Relaxed structures from a DFT study of the aqueous cleavage of the Si-Sb bond of SiH2(OH)-SbH2 (a cluster model of antimony-doped silicon) by F⁻; 3 further explicit waters

They can include metastable forms and fragments. Learned potentials proposed many of the starting structures.

The reactants' complex (1 F, 11 H, 4 O, 1 Sb and 1 Si atoms, charge -1, singlet), relaxed in B3LYP-D4 in a continuum of water:
18
pbc="F F F"
O -0.85 -0.835 2.228
Si -1.374 -1.845 1.035
Sb -1.673 -0.608 -1.242
F 0.975 0.787 1.627
O -0.225 2.631 0.232
O 1.571 2.034 -1.874
O 2.249 -0.276 -0.379
H -0.104 -0.185 2.007
H -0.459 -3.013 0.883
H -2.699 -2.363 1.467
H -2.563 -1.956 -1.84
H -0.209 -1.251 -1.87
H 0.209 1.935 0.8
H -1.059 2.227 -0.053
H 1.895 1.204 -1.459
H 0.909 2.352 -1.222
H 1.768 0.094 0.413
H 1.64 -0.932 -0.752

The products' complex (1 F, 11 H, 4 O, 1 Sb and 1 Si atoms, charge -1, singlet), relaxed in B3LYP-D4 in a continuum of water:
18
pbc="F F F"
O 0.166 -0.473 1.603
Si 0.678 -1.941 1.3
Sb -0.525 -0.483 -2.533
F -0.238 -2.681 0.144
O 1.518 1.621 0.752
O -0.865 2.726 -0.222
O -2.185 0.432 0.784
H 0.967 -0.202 -1.734
H 0.569 -2.881 2.45
H 2.054 -2.002 0.735
H 0.095 -1.904 -3.279
H -0.035 0.478 -3.875
H 1.861 2.068 1.54
H 1.036 0.807 1.101
H -2.376 -0.047 -0.037
H -1.434 1.989 0.093
H -1.313 0.045 1.1
H 0.028 2.448 0.08

An intermediate (1 F, 11 H, 4 O, 1 Sb and 1 Si atoms, charge -1, singlet), relaxed in B3LYP-D4 in a continuum of water:
18
pbc="F F F"
O 1.023 0.876 -1.254
Si 0.588 2.441 -1.173
Sb -1.477 0.805 2.283
F -1.027 2.552 -0.993
O 1.619 -0.443 0.92
O 0.747 -2.862 -0.152
O -1.09 -1.093 -1.259
H -0.414 -0.407 -1.439
H 1.177 3.127 -0.007
H 0.879 3.088 -2.465
H -2.404 0.058 1.02
H -1.947 -0.457 3.374
H 1.303 0.385 -0.411
H 0.82 -0.162 1.443
H 0.018 -2.345 -0.575
H 1.4 -1.362 0.633
H 0.306 -3.429 0.498
H -1.521 -0.77 -0.444

An intermediate (1 F, 11 H, 4 O, 1 Sb and 1 Si atoms, charge -1, singlet), relaxed in B3LYP-D4 in a continuum of water:
18
pbc="F F F"
O -0.054 0.51 -1.043
Si -0.126 2.143 -0.762
Sb -2.415 1.836 1.38
F 1.044 2.532 -1.907
O 2.336 -0.85 -1.039
O 1.333 -2.526 0.898
O -1.177 -1.519 0.355
H -0.575 -0.136 -0.501
H -1.237 2.915 -1.35
H 0.57 2.679 0.423
H -3.567 0.958 0.433
H -2.1 0.416 2.328
H 1.524 -0.289 -1.097
H 3.029 -0.257 -0.713
H 1.457 -3.445 0.616
H 1.786 -1.98 0.208
H -0.326 -1.94 0.63
H -1.501 -1.045 1.141

A reactant or product on its own (5 H, 1 O, 1 Sb and 1 Si atoms, singlet), relaxed in B3LYP-D4 in a continuum of water:
8
pbc="F F F"
O -0.702 0.194 1.533
Si -0.836 0.371 -0.122
Sb 1.322 -0.188 -1.454
H -0.374 -0.653 1.872
H -1.944 -0.478 -0.64
H -1.207 1.795 -0.306
H 2.279 0.631 -0.284
H 1.463 -1.673 -0.599
